Relaxed crystal structures

YTiO3 (Pnma), relaxed in r2SCAN+rVV10:
{"group": "Pbnm", "cell": {"a": 5.289, "b": 5.701, "c": 7.57}, "sites": [["Y", "4c", 0.9759, 0.0755, 0.25], ["Ti", "4b", 0.5, 0, 0], ["O", "4c", 0.1226, 0.4568, 0.25], ["O", "8d", 0.6897, 0.3074, 0.057]]}

LuTiO3 (Pnma), relaxed in r2SCAN+rVV10:
{"group": "Pbnm", "cell": {"a": 5.215, "b": 5.645, "c": 7.514}, "sites": [["Lu", "4c", 0.9736, 0.0772, 0.25], ["Ti", "4b", 0.5, 0, 0], ["O", "4c", 0.1341, 0.449, 0.25], ["O", "8d", 0.6862, 0.3102, 0.0619]]}

FeTiO3 (R-3), relaxed in r2SCAN+rVV10:
{"group": "R-3", "cell": {"a": 5.075, "c": 13.696}, "sites": [["Fe", "6c", 0, 0, 0.3512], ["Ti", "6c", 0, 0, 0.1499], ["O", "18f", 0.3196, 0.0156, 0.247]]}

MnTiO3 (R-3), relaxed in r2SCAN+rVV10:
{"group": "R-3", "cell": {"a": 5.106, "c": 14.146}, "sites": [["Mn", "6c", 0, 0, 0.3581], ["Ti", "6c", 0, 0, 0.1468], ["O", "18f", 0.3178, 0.0257, 0.2449]]}

TiVO3 (R3c), relaxed in r2SCAN+rVV10:
{"group": "R3c", "cell": {"a": 5.012, "c": 13.981}, "sites": [["V", "6a", 0, 0, 0.349], ["Ti", "6a", 0, 0, 0.1534], ["O", "18b", 0.3055, -0.0136, 0.2527]]}

FeTiO3 (R3c), relaxed in r2SCAN+rVV10:
{"group": "R3c", "cell": {"a": 5.057, "c": 13.833}, "sites": [["Fe", "6a", 0, 0, 0.29], ["Ti", "6a", 0, 0, -0.0033], ["O", "18b", 0.0363, 0.3447, 0.062]]}
